Relaxed structures from a DFT study of the Frank partial of interstitial type in ZnTe (F-43m)

They can include metastable forms and reference structures, such as a clean host or a free molecule. Learned potentials proposed many of the starting structures, and made any amorphous part.

A clean dipole's atoms and cell (156 Te and 156 Zn atoms), relaxed in r2SCAN:
312
Lattice="22.4371 -22.8972 0.1841 22.6922 22.8972 -0.0863 0 0 8.6483" pbc="T T T"
Zn 33.491 4.766 0.048
Te 10.998 7.405 0
Zn 28.708 7.593 0.044
Zn 13.568 8.02 0.037
Zn 35.97 8.759 0.041
Te 21.137 10.148 0.02
Te 28.734 10.28 0.024
Te 13.533 10.689 0.023
Zn 23.659 10.986 0.018
Zn 16.112 11.277 0.015
Zn 31.116 11.537 0.026
Te 23.651 13.627 -0.014
Te 16.103 13.912 -0.015
Te 31.209 14.192 0.025
Zn 26.139 14.528 -0.006
Zn 18.656 14.585 -0.022
Te 26.076 17.157 -0.041
Te 18.328 -14.51 0.129
Zn 20.822 -13.608 0.127
Te 13.38 -11.477 0.148
Te 28.393 -11.322 0.147
Te 20.85 -10.968 0.145
Zn 23.379 -10.136 0.144
Zn 5.821 -4.763 0.057
Zn 36.121 -4.491 0.124
Zn 38.666 2.183 0.077
Te 23.654 3.084 0.099
Te 31.305 3.121 0.093
Te 15.976 3.268 0.07
Zn 26.195 3.951 0.1
Zn 18.528 4.056 0.083
Te 26.21 6.62 0.057
Te 18.57 6.721 0.052
Zn 21.117 7.501 0.052
Zn 30.978 -10.755 0.178
Zn 15.786 -10.263 0.151
Te 30.95 -8.076 0.18
Te 15.845 -7.578 0.177
Te 23.431 -7.489 0.158
Zn 33.517 -7.489 0.206
Zn 10.889 -7.385 0.181
Zn 25.989 -6.722 0.162
Zn 18.348 -6.597 0.167
Te 33.506 -4.801 0.233
Te 26.066 -4.054 0.166
Te 18.405 -3.93 0.184
Zn 28.634 -3.283 0.18
Zn 13.318 -3.15 0.231
Zn 20.956 -3.063 0.166
Te 28.721 -0.57 0.192
Te 21.073 -0.406 0.156
Te 13.523 -0.341 0.2
Zn 31.254 0.318 0.197
Zn 23.622 0.425 0.151
Zn 16.014 0.558 0.2
Te 10.984 -4.714 0.358
Zn 35.1 1.823 1.183
Te 6.622 1.285 1.734
Te 9.265 -1.723 1.928
Zn 4.227 2.218 1.973
Zn 7.123 5.349 2.031
Te 24.726 20.661 2.01
Zn 22.295 21.593 2.021
Zn 6.719 -1.27 2.056
Te 12.202 3.607 2.138
Te 19.887 13.682 2.144
Zn 22.399 14.501 2.144
Zn 14.887 14.859 2.144
Te 22.362 17.134 2.103
Zn 24.834 18.025 2.111
Te 21.982 -21.573 2.236
Te 7.173 -5.424 2.241
Te 39.99 -2.172 2.212
Zn 37.569 -1.269 2.17
Te 37.503 1.31 2.229
Zn 42.247 2.255 2.17
Zn 30 4.013 2.248
Te 34.885 4.237 2.189
Zn 14.764 4.306 2.214
Zn 37.262 5.464 2.183
Te 22.395 6.621 2.218
Te 29.997 6.743 2.208
Te 14.772 6.989 2.204
Zn 24.925 7.484 2.215
Zn 17.333 7.672 2.209
Zn 32.308 8.152 2.168
Zn 9.78 8.439 2.157
Te 24.942 10.138 2.184
Te 17.338 10.322 2.181
Te 32.413 10.819 2.188
Zn 19.887 11.047 2.178
Zn 27.436 11.089 2.184
Zn 12.322 11.707 2.183
Te 27.444 13.743 2.16
Zn 29.869 14.849 2.184
Te 26.96 -18.091 2.258
Te 19.557 -18.007 2.28
Zn 22.032 -17.116 2.273
Te 29.602 -14.919 2.276
Te 14.597 -14.809 2.289
Te 22.063 -14.485 2.287
Zn 17.038 -13.719 2.292
Zn 24.582 -13.677 2.283
Te 32.186 -11.781 2.343
Te 17.079 -11.065 2.311
Te 24.621 -11.041 2.305
Zn 12.083 -10.763 2.312
Zn 27.184 -10.343 2.31
Zn 19.578 -10.115 2.309
Te 12.193 -8.093 2.344
Te 27.216 -7.682 2.324
Te 19.627 -7.46 2.327
Zn 29.786 -7.005 2.341
Zn 14.55 -6.754 2.342
Zn 22.164 -6.602 2.321
Te 37.336 -5.421 2.289
Zn 39.89 -4.782 2.28
Te 29.837 -4.303 2.345
Te 22.238 -3.948 2.327
Zn 24.8 -3.137 2.327
Te 24.903 -0.472 2.318
Zn 27.452 0.376 2.341
Zn 19.802 0.49 2.317
Zn 12.357 0.863 2.269
Te 27.484 3.059 2.268
Te 19.812 3.152 2.252
Zn 22.363 3.967 2.256
Te 34.722 -8.521 2.366
Te 14.598 -4.025 2.386
Zn 32.416 -3.634 2.41
Zn 17.125 -3.035 2.35
Te 32.498 -0.847 2.414
Te 17.271 -0.359 2.356
Zn 9.54 -4.229 2.596
Te 10.087 0.372 3.507
Zn 7.948 1.89 3.848
Zn 34.416 0.072 4.088
Te 3.095 1.307 4.143
Te 5.606 -2.172 4.22
Te 8.37 4.429 4.186
Te 21.145 20.677 4.186
Te 36.242 -1.896 4.338
Zn 3.164 -1.305 4.255
Te 41.112 1.33 4.335
Zn 11.023 4.712 4.281
Te 10.998 7.405 4.324
Te 33.604 7.451 4.326
Te 21.137 10.148 4.344
Te 28.734 10.28 4.349
Te 13.533 10.689 4.347
Zn 23.659 10.986 4.342
Zn 16.112 11.277 4.339
Te 23.651 13.627 4.31
Te 16.103 13.912 4.31
Te 31.209 14.192 4.349
Zn 26.139 14.528 4.318
Zn 18.656 14.585 4.302
Te 18.656 17.205 4.261
Te 26.076 17.157 4.283
Zn 21.147 18.039 4.258
Zn 23.119 -20.648 4.393
Te 23.239 -18.017 4.433
Zn 25.744 -17.199 4.424
Zn 18.335 -17.135 4.444
Te 25.805 -14.583 4.443
Zn 28.379 -13.966 4.44
Zn 5.821 -4.763 4.381
Zn 36.121 -4.491 4.448
Zn 41.152 -1.285 4.373
Zn 38.666 2.183 4.401
Te 23.654 3.084 4.423
Te 31.305 3.121 4.417
Te 15.977 3.268 4.394
Zn 26.195 3.951 4.424
Zn 18.528 4.056 4.407
Zn 33.491 4.766 4.372
Te 38.582 4.788 4.35
Te 26.21 6.62 4.381
Te 18.57 6.721 4.376
Zn 21.117 7.501 4.376
Zn 28.708 7.593 4.369
Zn 13.568 8.02 4.361
Zn 35.97 8.759 4.365
Zn 31.116 11.537 4.35
Te 18.328 -14.51 4.453
Zn 20.822 -13.608 4.451
Te 13.381 -11.477 4.473
Te 28.393 -11.322 4.471
Te 20.85 -10.968 4.47
Zn 30.978 -10.755 4.502
Zn 15.786 -10.263 4.475
Zn 23.379 -10.136 4.468
Te 30.95 -8.076 4.504
Te 15.846 -7.578 4.501
Te 23.431 -7.489 4.482
Zn 33.517 -7.489 4.53
Zn 10.889 -7.385 4.505
Zn 25.989 -6.722 4.486
Zn 18.348 -6.597 4.491
Te 26.066 -4.054 4.491
Te 18.405 -3.93 4.509
Zn 28.634 -3.283 4.504
Zn 20.956 -3.063 4.49
Te 28.721 -0.57 4.516
Te 21.073 -0.406 4.48
Te 13.522 -0.341 4.524
Zn 31.254 0.318 4.521
Zn 23.622 0.425 4.475
Zn 16.014 0.558 4.524
Te 33.506 -4.801 4.557
Zn 13.317 -3.149 4.555
Te 10.983 -4.713 4.682
Zn 35.1 1.823 5.506
Te 6.622 1.285 6.058
Te 9.266 -1.722 6.253
Zn 4.227 2.218 6.297
Te 24.726 20.661 6.334
Zn 22.295 21.593 6.345
Zn 6.72 -1.27 6.38
Zn 7.123 5.349 6.355
Te 22.362 17.134 6.427
Zn 24.834 18.025 6.435
Te 39.989 -2.172 6.536
Zn 37.569 -1.269 6.495
Zn 42.247 2.255 6.495
Te 12.202 3.608 6.462
Te 34.885 4.237 6.513
Zn 14.764 4.306 6.538
Zn 37.262 5.464 6.508
Te 22.395 6.621 6.543
Te 29.997 6.743 6.532
Te 14.772 6.989 6.528
Zn 24.925 7.484 6.539
Zn 17.333 7.672 6.533
Zn 32.308 8.152 6.493
Zn 9.78 8.439 6.481
Te 24.942 10.138 6.508
Te 17.338 10.322 6.505
Te 32.413 10.819 6.512
Zn 19.887 11.047 6.502
Zn 27.436 11.089 6.508
Zn 12.322 11.707 6.507
Te 19.887 13.682 6.468
Te 27.444 13.743 6.485
Zn 22.399 14.501 6.468
Zn 29.869 14.849 6.508
Zn 14.887 14.859 6.468
Te 21.982 -21.573 6.56
Te 26.96 -18.091 6.582
Te 19.557 -18.007 6.604
Zn 22.032 -17.116 6.597
Te 29.602 -14.919 6.6
Te 14.597 -14.809 6.613
Te 22.063 -14.485 6.611
Zn 17.038 -13.719 6.616
Zn 24.582 -13.677 6.608
Te 17.079 -11.065 6.635
Te 24.621 -11.041 6.629
Zn 12.083 -10.763 6.636
Zn 27.184 -10.343 6.634
Zn 19.578 -10.115 6.634
Te 27.216 -7.682 6.648
Zn 22.164 -6.602 6.645
Te 7.174 -5.424 6.565
Te 37.336 -5.421 6.613
Zn 39.89 -4.782 6.604
Te 24.903 -0.472 6.643
Zn 19.802 0.49 6.641
Zn 12.357 0.863 6.594
Te 37.502 1.31 6.553
Te 27.484 3.059 6.592
Te 19.812 3.152 6.576
Zn 22.363 3.967 6.58
Zn 30 4.013 6.573
Te 32.186 -11.781 6.668
Te 34.722 -8.521 6.69
Te 12.193 -8.093 6.668
Te 19.627 -7.46 6.651
Zn 29.786 -7.005 6.665
Zn 14.55 -6.754 6.666
Te 29.837 -4.302 6.669
Te 14.598 -4.025 6.71
Te 22.238 -3.948 6.651
Zn 32.416 -3.633 6.734
Zn 24.8 -3.137 6.651
Zn 17.125 -3.035 6.674
Te 32.498 -0.847 6.738
Te 17.271 -0.359 6.68
Zn 27.452 0.376 6.665
Zn 9.54 -4.228 6.92
Te 10.088 0.373 7.832
Zn 7.948 1.89 8.172
Zn 34.416 0.072 8.413
Te 5.606 -2.172 8.544
Te 3.095 1.307 8.467
Te 8.37 4.429 8.51
Te 21.145 20.677 8.511
Zn 3.163 -1.305 8.579
Zn 11.023 4.712 8.605
Te 18.655 17.205 8.585
Zn 21.147 18.039 8.583
Zn 23.119 -20.648 8.717
Zn 25.744 -17.199 8.748
Te 36.242 -1.896 8.662
Zn 41.152 -1.285 8.697
Te 41.112 1.33 8.659
Te 38.582 4.788 8.674
Te 33.604 7.451 8.65
Te 23.239 -18.017 8.757
Zn 18.335 -17.135 8.768
Te 25.805 -14.583 8.767
Zn 28.379 -13.966 8.764

A clean dipole's atoms and cell (156 Te and 156 Zn atoms), relaxed in r2SCAN:
312
Lattice="22.4383 -22.8957 0.1858 22.6925 22.8957 0.135 0 0 8.6483" pbc="T T T"
Te 9.147 -8.712 0.131
Zn 6.451 -4.77 0.075
Zn 19.158 4.049 0.135
Te 21.768 10.141 0.146
Zn 16.742 11.269 0.107
Te 16.733 13.905 0.103
Zn 19.286 14.577 0.133
Te 19.286 17.197 0.128
Zn 21.778 18.031 0.146
Zn 18.964 -17.141 0.162
Te 18.958 -14.516 0.171
Zn 13.909 -14.145 0.171
Te 14.011 -11.483 0.184
Te 21.481 -10.974 0.18
Zn 16.416 -10.269 0.186
Te 16.476 -7.584 0.208
Te 24.061 -7.495 0.187
Zn 11.519 -7.392 0.208
Zn 18.978 -6.603 0.198
Te 19.035 -3.936 0.213
Zn 21.586 -3.069 0.191
Te 21.703 -0.412 0.182
Te 14.152 -0.347 0.23
Zn 16.644 0.551 0.232
Te 26.84 6.613 0.185
Zn 21.748 7.493 0.15
Zn 29.338 7.586 0.227
Te 29.365 10.273 0.224
Zn 24.289 10.979 0.177
Te 24.281 13.62 0.17
Zn 26.769 14.52 0.204
Te 26.707 17.149 0.185
Zn 36.751 -4.498 0.285
Zn 13.947 -3.156 0.26
Te 36.876 -1.902 0.344
Zn 41.786 -1.292 0.31
Zn 34.121 4.758 0.268
Te 39.213 4.78 0.308
Te 34.236 7.442 0.309
Zn 31.747 11.528 0.274
Te 11.614 -4.72 0.384
Zn 35.055 0.07 0.584
Te 7.252 1.279 1.764
Te 9.896 -1.729 1.958
Zn 4.857 2.211 2.005
Te 2.666 -2.242 2.122
Zn 7.35 -1.276 2.084
Te 5.153 4.799 2.108
Zn 7.753 5.343 2.064
Te 33.126 -0.849 2.246
Te 12.833 3.601 2.175
Zn 10.409 8.433 2.196
Zn 12.951 11.7 2.222
Te 22.612 -21.578 2.273
Te 20.188 -18.012 2.324
Zn 22.663 -17.121 2.313
Te 30.232 -14.924 2.312
Te 15.227 -14.817 2.333
Te 22.693 -14.491 2.325
Zn 17.668 -13.726 2.335
Zn 25.213 -13.682 2.32
Te 17.709 -11.071 2.347
Te 25.252 -11.046 2.338
Zn 12.713 -10.77 2.346
Zn 27.815 -10.348 2.343
Zn 20.208 -10.121 2.344
Te 27.847 -7.687 2.35
Zn 22.795 -6.608 2.35
Te 7.804 -5.431 2.26
Te 30.467 -4.307 2.341
Zn 33.046 -3.637 2.292
Zn 25.43 -3.143 2.34
Te 25.532 -0.478 2.324
Zn 28.082 0.37 2.301
Zn 20.432 0.484 2.346
Zn 12.988 0.857 2.301
Te 20.442 3.145 2.303
Te 28.114 3.053 2.337
Zn 22.993 3.96 2.317
Zn 15.394 4.3 2.256
Te 23.025 6.614 2.316
Te 15.402 6.982 2.253
Zn 25.555 7.477 2.344
Zn 17.963 7.665 2.282
Te 25.572 10.131 2.343
Te 17.967 10.315 2.274
Zn 20.517 11.039 2.304
Te 20.517 13.674 2.299
Zn 23.029 14.493 2.327
Zn 15.516 14.852 2.261
Te 22.992 17.126 2.313
Zn 25.464 18.017 2.337
Zn 18.083 18.106 2.287
Zn 22.927 21.586 2.272
Te 32.816 -11.786 2.383
Te 35.352 -8.526 2.385
Te 12.824 -8.1 2.372
Te 20.258 -7.466 2.358
Zn 30.417 -7.01 2.364
Zn 15.181 -6.76 2.373
Te 37.967 -5.427 2.45
Te 15.227 -4.032 2.415
Te 22.868 -3.954 2.351
Zn 17.755 -3.042 2.379
Te 17.901 -0.366 2.387
Te 38.132 1.302 2.426
Zn 30.63 4.006 2.372
Te 30.628 6.736 2.392
Te 33.045 10.811 2.441
Zn 28.067 11.081 2.382
Te 28.074 13.735 2.372
Zn 30.5 14.841 2.422
Te 40.624 -2.179 2.474
Zn 38.204 -1.276 2.511
Zn 42.878 2.248 2.452
Te 35.515 4.224 2.453
Zn 37.891 5.454 2.475
Zn 32.939 8.144 2.465
Zn 10.17 -4.236 2.621
Te 10.718 0.366 3.537
Zn 35.729 1.814 3.474
Zn 8.579 1.883 3.878
Te 6.237 -2.178 4.248
Te 3.725 1.3 4.174
Te 9.001 4.422 4.22
Zn 3.795 -1.311 4.281
Zn 11.653 4.706 4.318
Zn 23.75 -20.653 4.43
Zn 6.451 -4.77 4.399
Te 16.607 3.262 4.435
Te 19.2 6.714 4.449
Te 11.627 7.399 4.364
Zn 14.197 8.013 4.407
Te 14.163 10.682 4.392
Zn 16.742 11.269 4.431
Te 16.733 13.905 4.427
Te 21.777 20.669 4.437
Te 23.87 -18.022 4.472
Zn 26.374 -17.204 4.461
Zn 18.964 -17.141 4.486
Te 26.436 -14.588 4.479
Te 18.958 -14.516 4.495
Zn 13.909 -14.145 4.496
Zn 29.01 -13.971 4.476
Zn 21.452 -13.614 4.489
Te 14.011 -11.483 4.508
Te 29.024 -11.327 4.505
Te 21.481 -10.974 4.504
Zn 31.608 -10.761 4.54
Zn 16.416 -10.269 4.51
Zn 24.01 -10.142 4.501
Te 9.147 -8.712 4.455
Te 31.581 -8.081 4.531
Te 16.476 -7.584 4.532
Te 24.061 -7.495 4.511
Zn 34.147 -7.494 4.536
Zn 11.52 -7.392 4.532
Zn 26.619 -6.727 4.511
Zn 18.978 -6.603 4.522
Te 34.136 -4.806 4.479
Te 26.696 -4.06 4.503
Te 19.035 -3.936 4.537
Zn 29.264 -3.288 4.499
Zn 21.586 -3.069 4.515
Te 29.351 -0.575 4.456
Te 21.703 -0.412 4.506
Zn 31.885 0.311 4.452
Zn 24.252 0.418 4.488
Te 24.284 3.078 4.482
Te 31.935 3.115 4.532
Zn 26.825 3.945 4.498
Zn 19.158 4.049 4.459
Te 26.84 6.613 4.51
Zn 21.748 7.493 4.474
Te 21.768 10.141 4.47
Te 29.365 10.273 4.548
Zn 24.289 10.979 4.501
Te 24.281 13.62 4.494
Zn 26.769 14.52 4.528
Zn 19.286 14.577 4.458
Te 26.707 17.149 4.509
Te 19.286 17.197 4.452
Zn 21.778 18.031 4.47
Zn 36.751 -4.498 4.609
Zn 13.947 -3.156 4.584
Zn 41.786 -1.292 4.634
Te 14.152 -0.348 4.555
Zn 16.644 0.551 4.556
Te 41.743 1.323 4.617
Zn 39.296 2.175 4.576
Zn 34.121 4.757 4.592
Te 39.213 4.78 4.632
Te 34.236 7.442 4.633
Zn 29.338 7.586 4.551
Zn 31.747 11.528 4.598
Te 11.614 -4.72 4.708
Te 36.876 -1.902 4.668
Zn 35.055 0.07 4.907
Te 7.252 1.279 6.088
Te 9.896 -1.729 6.282
Zn 4.857 2.211 6.329
Te 2.666 -2.242 6.446
Zn 7.35 -1.276 6.408
Te 5.153 4.799 6.433
Zn 7.753 5.343 6.388
Te 12.833 3.602 6.499
Zn 10.41 8.433 6.52
Zn 12.951 11.7 6.546
Te 22.612 -21.578 6.597
Te 20.188 -18.012 6.648
Zn 22.663 -17.121 6.637
Te 30.232 -14.924 6.636
Te 22.693 -14.491 6.649
Zn 25.213 -13.682 6.644
Te 7.804 -5.431 6.584
Zn 33.046 -3.637 6.616
Te 33.126 -0.849 6.571
Te 25.532 -0.478 6.648
Zn 28.082 0.37 6.625
Zn 12.988 0.858 6.624
Te 20.442 3.145 6.627
Zn 22.993 3.96 6.642
Zn 15.394 4.3 6.58
Te 23.025 6.614 6.64
Te 15.402 6.983 6.577
Zn 17.963 7.665 6.606
Te 17.967 10.315 6.598
Zn 20.517 11.039 6.628
Te 20.517 13.674 6.623
Zn 15.516 14.852 6.585
Te 22.992 17.126 6.637
Zn 18.083 18.106 6.611
Zn 22.927 21.585 6.596
Te 15.227 -14.817 6.657
Zn 17.668 -13.726 6.659
Te 32.816 -11.786 6.707
Te 17.709 -11.072 6.671
Te 25.252 -11.046 6.662
Zn 12.713 -10.77 6.671
Zn 27.815 -10.348 6.667
Zn 20.208 -10.121 6.668
Te 35.352 -8.526 6.709
Te 12.824 -8.1 6.696
Te 27.847 -7.687 6.674
Te 20.258 -7.466 6.682
Zn 30.417 -7.01 6.688
Zn 15.181 -6.76 6.697
Zn 22.795 -6.608 6.674
Te 30.467 -4.307 6.665
Te 15.227 -4.032 6.739
Te 22.868 -3.954 6.675
Zn 25.43 -3.143 6.664
Zn 17.755 -3.042 6.703
Te 17.901 -0.366 6.711
Zn 20.432 0.484 6.67
Te 28.114 3.053 6.661
Zn 30.63 4.006 6.696
Te 30.628 6.736 6.716
Zn 25.555 7.477 6.668
Te 25.572 10.131 6.667
Zn 28.067 11.081 6.706
Te 28.074 13.735 6.696
Zn 23.029 14.493 6.651
Zn 30.5 14.841 6.746
Zn 25.464 18.017 6.661
Te 37.967 -5.427 6.774
Te 40.624 -2.179 6.798
Zn 38.204 -1.276 6.835
Te 38.132 1.302 6.75
Zn 42.878 2.248 6.777
Te 35.515 4.224 6.777
Zn 37.891 5.454 6.799
Zn 32.939 8.144 6.789
Te 33.045 10.811 6.765
Zn 10.17 -4.236 6.945
Zn 35.729 1.814 7.799
Te 10.718 0.366 7.861
Zn 8.579 1.884 8.202
Te 3.724 1.3 8.498
Te 9.001 4.423 8.544
Te 6.237 -2.178 8.572
Zn 3.795 -1.311 8.605
Zn 11.653 4.705 8.642
Te 11.627 7.398 8.688
Zn 14.197 8.013 8.731
Te 14.163 10.682 8.716
Zn 23.75 -20.653 8.754
Te 23.87 -18.022 8.796
Zn 26.374 -17.204 8.785
Te 26.436 -14.588 8.804
Zn 29.01 -13.971 8.801
Zn 21.452 -13.614 8.813
Te 29.024 -11.327 8.829
Zn 24.01 -10.142 8.826
Zn 26.619 -6.727 8.835
Te 34.136 -4.806 8.803
Te 26.696 -4.06 8.827
Zn 29.264 -3.288 8.824
Te 29.35 -0.575 8.78
Zn 31.884 0.312 8.776
Zn 24.252 0.418 8.812
Te 24.284 3.078 8.806
Te 16.607 3.262 8.759
Zn 26.825 3.945 8.822
Te 19.2 6.714 8.773
Te 21.777 20.669 8.761
Zn 31.608 -10.761 8.864
Te 31.581 -8.081 8.855
Zn 34.147 -7.494 8.86
Te 41.743 1.323 8.941
Zn 39.296 2.175 8.9
Te 31.935 3.115 8.856
